Relaxed surfaces of BaCu3 (R-3m)

Miller indices refer to the conventional cell with roughly a = 4.2 Å, c = 16.4 Å. A slab's termination, or an adsorbate's site, needn't be the most stable one. Unless it was free, the lattice is the bulk crystal's, which may come from another functional.

A (10-14) slab (6 Ba and 18 Cu atoms), relaxed in r2SCAN:
24
Lattice="4.2341 0 0 0 7.3586 0 0 0 30.8895" pbc="T T F"
Cu 0 2.627 8.225
Ba 2.117 7.28 8.391
Cu 2.117 3.574 8.845
Cu 0 4.808 9.33
Cu 2.117 5.182 10.647
Ba 0 2.421 11.295
Cu 0 6.205 11.326
Cu 2.117 7.232 12.05
Cu 0 0.179 13.398
Cu 2.117 1.227 14.102
Ba 2.117 4.908 14.059
Cu 0 2.291 14.777
Cu 2.117 2.631 16.112
Ba 0 0.015 16.831
Cu 0 3.695 16.788
Cu 2.117 4.744 17.492
Cu 0 5.049 18.84
Ba 2.117 2.501 19.595
Cu 2.117 6.076 19.563
Cu 0 7.099 20.243
Cu 2.117 0.114 21.56
Cu 0 1.349 22.044
Ba 0 5.001 22.498
Cu 2.117 2.295 22.665

A (0001) slab (6 Ba and 18 Cu atoms), relaxed in r2SCAN:
24
Lattice="4.2341 0 0 0 7.3336 0 0 0 32.2988" pbc="T T F"
Ba 0 7.03 8.301
Cu 0 2.381 10.308
Cu 2.117 6.056 10.482
Cu 2.117 1.161 10.65
Cu 2.117 3.608 10.627
Cu 0 4.83 10.805
Cu 0 7.301 11.152
Ba 0 2.471 13.334
Ba 2.117 6.071 13.514
Cu 2.117 1.224 15.747
Cu 0 4.89 15.88
Cu 0 0 16.149
Cu 2.117 3.667 16.149
Cu 0 2.444 16.419
Cu 2.117 6.11 16.551
Ba 2.117 1.263 18.784
Ba 0 4.863 18.965
Cu 0 0.033 21.146
Cu 0 2.504 21.494
Cu 2.117 6.172 21.649
Cu 2.117 3.726 21.672
Cu 2.117 1.278 21.817
Cu 0 4.953 21.991
Ba 0 0.304 23.998

A (11-20) slab (7 Ba and 21 Cu atoms), relaxed in r2SCAN:
28
Lattice="6.0184 0 0 3.0397 6.7014 0 0 0 28.5022" pbc="T T F"
Ba 0 0 7.387
Cu 2.73 1.202 8.042
Cu 1.52 3.351 8.025
Cu 6.328 5.499 8.042
Ba 4.529 3.351 9.739
Cu 3.009 0 10.099
Cu 1.686 2.086 10.074
Cu 7.372 4.616 10.074
Ba 0 0 12.04
Cu 2.811 1.261 12.162
Cu 1.52 3.351 12.158
Cu 6.247 5.44 12.162
Cu 3.009 0 14.251
Cu 1.708 2.095 14.251
Ba 4.529 3.351 14.251
Cu 7.35 4.606 14.251
Cu 2.811 1.261 16.34
Cu 1.52 3.351 16.344
Cu 6.247 5.44 16.34
Ba 0 0 16.463
Cu 3.009 0 18.403
Cu 1.686 2.086 18.428
Cu 7.372 4.616 18.428
Ba 4.529 3.351 18.763
Cu 2.73 1.202 20.46
Cu 1.52 3.351 20.477
Cu 6.328 5.499 20.46
Ba 0 0 21.115

A (11-26) slab (7 Ba and 21 Cu atoms), relaxed in r2SCAN:
28
Lattice="7.3586 0 0 -2.4362 6.9171 0 0 0 26.2687" pbc="T T F"
Ba 0.315 1.382 7.908
Cu 2.716 3.554 8.123
Cu 3.918 1.391 8.392
Cu 2.295 6.012 8.4
Cu 0.207 6.576 9.604
Ba 5.108 4.376 9.727
Cu 1.277 4.362 9.859
Cu 2.34 2.133 10.068
Cu 0.217 2.669 11.256
Ba 5.034 0.439 11.387
Cu 1.258 0.449 11.451
Cu -0.088 5.171 11.701
Cu 5.156 5.701 12.931
Cu -1.143 3.485 13.134
Ba 2.536 3.485 13.134
Cu -0.085 1.269 13.338
Cu 5.16 1.799 14.568
Cu 3.813 6.52 14.818
Ba 0.038 6.531 14.882
Cu 4.855 4.3 15.012
Cu 2.732 4.837 16.201
Cu 3.795 2.608 16.409
Ba -0.036 2.594 16.541
Cu 4.865 0.393 16.664
Cu 2.777 0.958 17.869
Cu 1.154 5.578 17.876
Cu 2.356 3.416 18.145
Ba 4.757 5.588 18.361

A (0001) slab (3 Ba and 9 Cu atoms), relaxed in r2SCAN with the first 4 atoms held:
12
Lattice="4.2341 0 0 -2.117 3.6668 0 0 0 29.88" pbc="T T F"
Cu 0 2.445 13.4
Cu 2.117 1.222 13.731
Cu 0 0 14.062
Ba 0 2.445 16.48
Cu 0 0 8.061
Cu 2.117 1.222 8.429
Cu 0 2.445 8.432
Ba 0 0 10.993
Cu 2.117 1.222 18.847
Cu 0 0 19.275
Cu 0 2.445 19.606
Ba 2.117 1.222 21.833

A (2 1 -3 10) slab (10 Ba and 30 Cu atoms), relaxed in r2SCAN:
40
Lattice="7.3586 0 0 -2.4362 10.9341 0 0 0 25.6325" pbc="T T F"
Ba 4.736 10.809 7.93
Cu 2.586 2.095 8.245
Cu 2.313 8.718 8.409
Cu 1.133 10.856 8.365
Ba -0.048 4.173 8.798
Cu 2.752 6.371 9.027
Cu 4.804 1.884 9.278
Cu 3.531 4.065 9.305
Cu 2.682 10.43 10.147
Ba -0.063 8.192 10.151
Cu 3.774 8.206 10.229
Cu 4.815 5.96 10.298
Cu 5.209 3.61 11.021
Ba 2.416 1.377 11.217
Cu 6.22 1.386 11.205
Cu 4.791 10.084 11.397
Ba 2.45 5.472 12.171
Cu 5.103 7.676 12.18
Cu -1.16 5.478 12.25
Cu -0.109 3.257 12.397
Cu 0.159 0.853 13.236
Cu -1.226 9.566 13.382
Cu -0.131 7.368 13.452
Ba 2.522 9.573 13.461
Cu 0.181 4.961 14.235
Cu 1.188 2.724 14.427
Ba 4.992 2.733 14.416
Cu 2.2 0.5 14.612
Cu 0.157 9.084 15.335
Cu 1.198 6.838 15.403
Cu 2.29 4.614 15.486
Ba 5.035 6.852 15.481
Cu 3.878 0.045 16.328
Cu 2.604 2.226 16.354
Cu 2.22 8.673 16.605
Ba -2.339 10.871 16.835
Cu 2.659 6.326 17.223
Cu 3.839 4.188 17.267
Cu 4.823 2.015 17.387
Ba 0.236 4.235 17.702

A (12-38) slab (18 Ba and 54 Cu atoms), relaxed in r2SCAN:
72
Lattice="7.3586 0 0 -2.3864 20.1742 0 0 0 26.1528" pbc="T T F"
Ba 0.333 0.138 7.855
Cu 4.117 0.112 8.41
Cu -0.484 7.702 8.44
Cu 2.378 17.992 8.606
Cu 0.188 5.39 8.689
Cu 2.715 15.532 8.676
Ba 0.33 13.286 8.819
Ba 4.949 3.383 8.857
Cu 1.298 3.318 9.229
Cu 3.938 13.48 9.313
Cu 2.393 1.185 9.747
Cu 4.772 11.236 9.699
Cu 0.258 18.804 9.673
Ba 2.625 6.874 9.802
Cu 5.222 8.812 9.782
Ba 5.128 16.621 10.125
Cu 6.13 6.537 10.307
Cu 1.283 16.627 10.262
Cu 0.173 1.859 10.798
Cu -0.201 4.366 10.835
Cu 2.687 11.962 10.804
Cu 2.337 14.468 10.821
Ba 0.173 9.826 11.285
Cu -1.176 19.878 11.336
Ba 2.609 19.871 11.337
Cu 3.78 9.844 11.429
Cu 5.036 5.124 11.919
Cu 4.722 7.638 11.935
Cu 0.237 15.205 11.931
Cu -0.08 17.751 11.938
Ba 2.497 3.066 12.446
Cu 6.122 2.964 12.505
Cu 1.273 13.041 12.466
Ba 5.034 13.044 12.476
Cu 2.64 8.382 13.047
Cu 7.231 0.834 13.08
Cu 2.382 10.927 13.106
Cu 5.15 18.475 13.072
Cu -1.1 16.345 13.648
Ba -0.012 6.265 13.677
Cu 3.749 6.268 13.687
Ba 2.525 16.243 13.706
Cu 5.102 1.558 14.215
Cu 4.785 4.105 14.222
Cu 0.3 11.672 14.217
Cu -0.014 14.186 14.234
Cu 1.242 9.466 14.724
Ba 0.027 19.613 14.816
Cu 3.811 19.605 14.817
Ba 4.849 9.484 14.868
Cu 2.685 4.842 15.332
Cu 2.335 7.347 15.349
Cu 5.223 14.944 15.317
Cu 4.849 17.45 15.355
Cu -1.108 12.773 15.845
Cu 3.739 2.682 15.891
Ba -0.106 2.688 16.028
Cu -0.2 10.497 16.371
Ba 2.397 12.436 16.351
Cu 2.629 18.125 16.406
Cu 4.764 0.505 16.48
Cu 0.25 8.074 16.453
Cu 1.084 5.83 16.84
Cu 3.724 15.992 16.924
Ba 4.692 6.024 17.334
Ba 0.073 15.927 17.296
Cu 2.644 1.317 17.547
Cu 2.307 3.777 17.477
Cu 4.834 13.92 17.464
Cu 5.506 11.608 17.713
Cu 0.905 19.198 17.743
Ba 4.689 19.172 18.298

A (01-15) slab (12 Ba and 36 Cu atoms), relaxed in r2SCAN:
48
Lattice="8.4897 0 0 -2.1116 8.2006 0 0 0 30.5169" pbc="T T F"
Cu 5.612 1.455 8.544
Ba 0.195 0.073 9.016
Cu 4.095 3.243 9.048
Ba -0.763 4.122 9.007
Cu 3.027 7.353 9.044
Cu 3.376 0.877 9.36
Cu 2.41 4.999 9.424
Cu 2.131 2.743 10.358
Cu 1.074 6.833 10.358
Cu 1.996 0.516 11.409
Cu 0.967 4.624 11.438
Ba 5.41 1.397 11.564
Ba 4.381 5.491 11.589
Cu 0.176 2.236 11.726
Cu -0.899 6.322 11.693
Cu 0.042 0.009 12.79
Cu -0.993 4.118 12.815
Cu 7.373 1.895 13.889
Cu 6.318 6.002 13.889
Ba 2.194 2.748 14.024
Ba 1.14 6.854 14.024
Cu 5.538 3.61 14.209
Cu 4.474 7.712 14.205
Cu 4.319 5.484 15.243
Cu 5.4 1.391 15.274
Cu 4.18 3.264 16.308
Cu 3.133 7.363 16.312
Ba 0.088 0.021 16.493
Ba -0.966 4.126 16.493
Cu 3.401 0.873 16.627
Cu 2.345 4.979 16.628
Cu 2.222 2.757 17.702
Cu 1.186 6.866 17.727
Cu 2.127 0.553 18.824
Cu 1.052 4.638 18.79
Ba 5.337 1.383 18.928
Ba 4.308 5.478 18.953
Cu 0.262 2.251 19.079
Cu -0.767 6.359 19.108
Cu 0.155 0.041 20.158
Cu -0.902 4.132 20.159
Cu 7.308 1.876 21.093
Cu 6.342 5.998 21.157
Ba 1.992 2.752 21.51
Cu 5.623 3.632 21.469
Ba 1.034 6.802 21.501
Cu 4.58 7.722 21.472
Cu 4.106 5.42 21.973

A (1 0 -1 13) slab (18 Ba and 54 Cu atoms), relaxed in r2SCAN:
72
Lattice="4.2341 0 0 0 33.6286 0 0 0 26.594" pbc="T T F"
Ba 0 30.914 7.69
Ba 0 18.11 8.252
Cu 2.117 11.485 8.845
Cu 0 25.722 8.765
Cu 2.117 9.065 8.899
Ba 2.117 1.455 9.001
Cu 0 10.183 8.994
Cu 2.117 26.837 9.002
Cu 0 28.119 9.114
Cu 0 12.573 9.449
Cu 0 15.05 9.619
Ba 2.117 23.195 9.584
Cu 2.117 13.761 9.693
Cu 2.117 29.181 9.719
Ba 0 6.769 10.153
Cu 2.117 16.137 10.223
Cu 2.117 31.605 10.171
Cu 0 30.203 10.499
Cu 2.117 18.555 10.608
Cu 0 32.657 10.804
Cu 0 17.178 10.978
Cu 0 19.627 11.267
Cu 0 1.414 11.351
Cu 2.117 0.052 11.587
Ba 2.117 10.427 11.649
Ba 0 26.629 11.731
Cu 2.117 20.724 11.756
Cu 0 22.002 11.848
Cu 2.117 2.526 11.93
Cu 0 3.768 11.99
Cu 2.117 5.025 12.089
Ba 0 14.117 12.437
Cu 2.117 22.952 12.7
Ba 2.117 30.249 13.022
Cu 0 5.962 13.096
Cu 2.117 7.186 13.297
Cu 0 24 13.297
Cu 0 8.409 13.498
Ba 2.117 17.751 13.572
Cu 2.117 25.048 13.894
Ba 0 0.254 14.157
Cu 2.117 9.346 14.505
Cu 0 10.604 14.604
Cu 2.117 11.846 14.664
Cu 0 25.998 14.746
Cu 2.117 27.277 14.838
Ba 2.117 3.945 14.945
Ba 0 21.372 14.863
Cu 2.117 14.32 15.007
Cu 0 12.958 15.243
Cu 0 28.374 15.327
Cu 0 30.822 15.616
Cu 0 15.343 15.79
Cu 2.117 29.445 15.986
Cu 0 17.798 16.095
Ba 0 7.603 16.441
Cu 2.117 16.396 16.423
Cu 2.117 31.863 16.371
Cu 2.117 0.611 16.901
Cu 2.117 18.819 16.875
Ba 2.117 24.806 17.01
Cu 0 32.951 16.975
Cu 0 1.799 17.145
Cu 0 19.881 17.48
Cu 0 4.188 17.6
Ba 2.117 12.916 17.593
Cu 2.117 21.163 17.592
Cu 2.117 2.887 17.749
Cu 2.117 5.307 17.695
Cu 0 22.278 17.829
Ba 0 29.89 18.342
Ba 0 17.087 18.904

A (1 0 -1 13) slab (28 Ba and 84 Cu atoms), relaxed in r2SCAN:
112
Lattice="4.2341 0 0 0 33.6286 0 0 0 32.5906" pbc="T T F"
Ba 0 30.973 7.461
Ba 2.117 1.523 8.728
Cu 2.117 9.091 8.68
Cu 2.117 11.528 8.728
Ba 0 18.01 8.706
Cu 0 10.211 8.803
Cu 0 25.768 8.842
Cu 0 28.197 8.938
Cu 2.117 26.905 8.954
Cu 0 12.549 9.471
Cu 2.117 29.287 9.525
Cu 2.117 13.695 9.862
Cu 2.117 31.72 9.907
Ba 0 6.776 9.985
Cu 0 14.964 9.966
Ba 2.117 23.4 10.146
Cu 0 30.329 10.278
Cu 0 32.79 10.519
Cu 2.117 16.019 10.607
Cu 0 1.542 11.076
Cu 2.117 18.424 11.079
Cu 2.117 0.173 11.325
Cu 0 17.036 11.4
Ba 2.117 10.363 11.46
Cu 2.117 2.622 11.731
Cu 0 19.481 11.748
Ba 0 26.966 11.682
Cu 0 3.832 11.911
Cu 2.117 5.093 11.983
Cu 2.117 20.628 12.145
Cu 0 21.9 12.203
Ba 0 13.815 12.72
Ba 2.117 30.526 12.833
Cu 0 6.033 12.969
Cu 2.117 7.259 13.141
Cu 2.117 22.824 13.188
Cu 0 8.502 13.292
Cu 0 24.024 13.416
Cu 2.117 25.258 13.572
Ba 0 0.423 13.89
Ba 2.117 17.361 13.966
Cu 2.117 9.405 14.365
Cu 0 10.651 14.507
Cu 2.117 11.907 14.626
Cu 0 26.175 14.624
Cu 2.117 27.425 14.715
Ba 2.117 3.977 14.84
Cu 0 28.671 14.795
Ba 0 20.825 15.061
Cu 0 12.843 15.629
Cu 2.117 14.116 15.703
Cu 0 15.384 15.765
Cu 2.117 29.638 15.774
Cu 0 30.91 15.777
Cu 2.117 32.177 15.793
Ba 0 7.445 16.143
Ba 2.117 24.252 16.448
Cu 2.117 0.787 16.814
Cu 0 2.059 16.816
Cu 2.117 16.313 16.826
Cu 0 33.149 16.798
Cu 0 17.582 16.887
Cu 2.117 18.854 16.962
Ba 2.117 10.873 17.529
Cu 2.117 3.027 17.796
Ba 0 27.721 17.751
Cu 0 4.273 17.876
Cu 2.117 5.522 17.967
Cu 0 19.791 17.965
Cu 2.117 21.046 18.084
Cu 0 22.292 18.226
Ba 0 14.336 18.625
Ba 2.117 31.274 18.701
Cu 0 6.439 19.019
Cu 2.117 7.673 19.174
Cu 2.117 23.195 19.298
Cu 0 8.874 19.402
Cu 0 24.438 19.449
Cu 2.117 25.664 19.621
Ba 0 1.172 19.758
Ba 2.117 17.882 19.871
Cu 2.117 9.797 20.387
Cu 0 11.069 20.446
Cu 0 26.605 20.608
Cu 2.117 27.865 20.679
Cu 2.117 12.216 20.843
Ba 2.117 4.731 20.909
Cu 0 29.075 20.859
Ba 0 21.334 21.13
Cu 2.117 14.661 21.191
Cu 0 31.524 21.265
Cu 0 13.273 21.512
Cu 2.117 30.156 21.515
Cu 0 15.678 21.984
Cu 2.117 32.536 22.071
Cu 2.117 1.368 22.312
Ba 0 8.297 22.445
Cu 2.117 16.733 22.624
Ba 2.117 24.921 22.606
Cu 0 18.002 22.729
Cu 0 33.606 22.683
Cu 0 2.41 23.065
Cu 2.117 19.148 23.12
Cu 0 4.793 23.637
Cu 2.117 3.5 23.653
Cu 2.117 5.93 23.748
Cu 2.117 21.486 23.787
Ba 2.117 13.688 23.885
Cu 0 20.169 23.863
Cu 0 22.607 23.911
Ba 0 30.175 23.863
Ba 2.117 0.724 25.129

A (1 0 -1 10) slab (7 Ba and 21 Cu atoms), relaxed in r2SCAN:
28
Lattice="4.2341 0 0 0 13.4029 0 0 0 25.2269" pbc="T T F"
Ba 0 11.151 7.478
Cu 0 5.575 8.311
Cu 2.117 6.679 8.53
Cu 0 7.991 8.571
Cu 2.117 9.01 9.233
Ba 2.117 3.111 9.267
Cu 2.117 11.373 9.85
Cu 0 9.958 10.094
Cu 0 12.387 10.587
Cu 2.117 0.122 11.015
Cu 0 1.391 11.164
Ba 0 6.531 11.255
Cu 2.117 2.231 12.214
Cu 0 3.385 12.613
Ba 2.117 10.086 12.613
Cu 2.117 4.539 13.012
Ba 0 0.239 13.972
Cu 0 5.379 14.063
Cu 2.117 6.648 14.212
Cu 0 7.786 14.64
Cu 0 10.215 15.133
Cu 2.117 8.799 15.376
Ba 2.117 3.659 15.96
Cu 2.117 11.162 15.994
Cu 2.117 0.09 16.697
Cu 0 12.182 16.656
Cu 0 1.195 16.916
Ba 0 9.022 17.749

A (1 2 -3 11) slab (22 Ba and 66 Cu atoms), relaxed in r2SCAN:
88
Lattice="10.3889 0 0 5.2474 16.1483 0 0 0 26.9969" pbc="T T F"
Ba 4.704 2.669 8.266
Ba 7.541 10.741 8.288
Cu 10.944 11.75 8.485
Cu 7.024 5.681 8.641
Cu 5.957 7.912 8.559
Cu 9.668 13.782 8.585
Cu 8.535 15.983 8.588
Ba 11.24 8.446 9.14
Ba 8.571 0.366 9.22
Cu 4.265 9.554 9.224
Cu 1.595 1.487 9.259
Cu 12.017 13.723 9.434
Cu 10.573 3.44 9.543
Cu 9.378 5.624 9.463
Cu 13.163 11.481 9.469
Cu 10.485 15.597 9.943
Cu 7.868 7.499 9.962
Cu 2.472 3.47 10.446
Cu 5.074 11.514 10.435
Ba 6.845 14.348 10.433
Ba 4.258 6.291 10.455
Cu 3.574 1.167 10.615
Cu 6.222 9.234 10.598
Cu 11.265 5.273 10.967
Cu 13.879 13.32 10.952
Cu 5.957 1.279 11.355
Ba 7.714 4.101 11.416
Cu 8.585 9.338 11.384
Ba 10.357 12.175 11.43
Cu 9.705 7.086 11.476
Cu 12.301 15.131 11.481
Cu 4.324 3.041 11.972
Cu 6.954 11.111 11.959
Ba 0.757 1.894 12.445
Cu 12.003 7.1 12.422
Ba 3.389 9.957 12.449
Cu 14.618 15.163 12.398
Cu 2.682 4.802 12.574
Cu 5.302 12.859 12.552
Cu 7.757 0.793 12.961
Cu 10.374 8.863 13.008
Cu 5.047 4.866 13.444
Cu 7.667 12.936 13.437
Ba 6.916 7.757 13.506
Ba 9.512 15.814 13.491
Cu 6.134 2.557 13.553
Cu 8.762 10.636 13.56
Cu 3.424 6.63 14.035
Cu 6.055 14.708 13.989
Cu 8.499 2.621 14.423
Cu 11.126 10.712 14.445
Ba 13.039 13.615 14.548
Cu 9.567 0.322 14.575
Ba 10.424 5.529 14.552
Cu 12.2 8.408 14.599
Cu 6.857 4.382 15.025
Cu 9.475 12.46 15.038
Cu 1.476 0.337 15.521
Cu 4.127 8.44 15.515
Ba 3.467 3.321 15.581
Cu 5.224 6.144 15.641
Ba 6.072 11.396 15.567
Cu 7.844 14.233 15.613
Cu 10.305 2.149 16.03
Cu 12.938 10.252 16.045
Cu 7.607 6.256 16.382
Cu 10.206 14.337 16.399
Ba 6.923 1.132 16.542
Cu 8.709 3.953 16.551
Ba 9.583 9.223 16.564
Cu 11.355 12.057 16.562
Cu 8.561 16.073 17.035
Cu 5.944 7.975 17.054
Cu 1.803 1.799 17.534
Cu 10.997 3.983 17.454
Cu 13.655 12.09 17.528
Cu 4.411 9.848 17.563
Cu 9.586 5.936 17.737
Ba 2.61 7.057 17.777
Cu 12.164 14.017 17.773
Ba 5.188 15.125 17.857
Cu 4.157 1.742 18.356
Cu 7.893 7.588 18.409
Cu 6.761 9.79 18.412
Cu 10.472 15.659 18.438
Cu 5.485 11.821 18.512
Ba 6.477 4.754 18.731
Ba 8.888 12.831 18.709

A (0 1 -1 11) slab (16 Ba and 48 Cu atoms), relaxed in r2SCAN:
64
Lattice="8.4681 0 0 2.117 14.5262 0 0 0 26.9059" pbc="T T F"
Cu 8.47 3.088 8.578
Ba 8.469 9.337 8.591
Ba 4.231 9.509 8.562
Cu 8.47 0.682 8.74
Cu 2.115 2.002 8.836
Cu 6.356 2 8.839
Cu 4.235 0.797 8.868
Cu 4.239 14.271 9.601
Cu 8.466 14.265 9.59
Ba 2.123 5.317 9.797
Ba 6.34 5.303 9.785
Cu 2.116 13.129 9.988
Cu 6.353 13.14 10
Cu 8.465 11.912 10.177
Cu 4.238 11.944 10.262
Cu 2.113 10.841 10.798
Cu 6.355 10.829 10.785
Cu 2.122 8.399 11.081
Cu 6.344 8.383 11.053
Ba 8.47 1.928 11.456
Cu 4.231 9.772 11.484
Cu 8.47 9.769 11.476
Ba 4.234 1.899 11.57
Cu 8.465 7.343 11.786
Cu 4.234 7.361 11.847
Cu 4.233 5.007 12.544
Cu 8.468 5.028 12.593
Cu 2.109 6.392 12.643
Cu 6.356 6.375 12.632
Ba 4.231 13.127 12.946
Ba 8.473 13.102 12.893
Cu 2.119 4.081 13.455
Cu 6.349 4.067 13.451
Ba 6.354 9.547 13.96
Ba 2.113 9.572 14.013
Cu 2.112 1.773 14.274
Cu 6.359 1.756 14.263
Cu 8.468 3.12 14.313
Cu 4.235 3.141 14.362
Cu 4.234 0.787 15.059
Cu 8.471 0.805 15.12
Ba 4.235 6.249 15.336
Cu 2.115 12.905 15.429
Cu 6.354 12.902 15.422
Ba 8.466 6.22 15.45
Cu 8.463 14.275 15.825
Cu 4.241 14.292 15.852
Cu 4.23 11.845 16.121
Cu 8.472 11.834 16.107
Cu 6.347 10.73 16.644
Cu 2.12 10.762 16.729
Cu 4.232 9.534 16.906
Cu 8.469 9.545 16.918
Ba 2.128 2.845 17.121
Ba 6.346 2.831 17.109
Cu 2.119 8.41 17.316
Cu 6.346 8.403 17.305
Cu 4.233 7.351 18.038
Cu 2.112 6.148 18.067
Cu 6.353 6.146 18.07
Cu 8.466 7.467 18.166
Cu 8.466 5.061 18.328
Ba 6.354 13.165 18.344
Ba 2.116 13.337 18.315
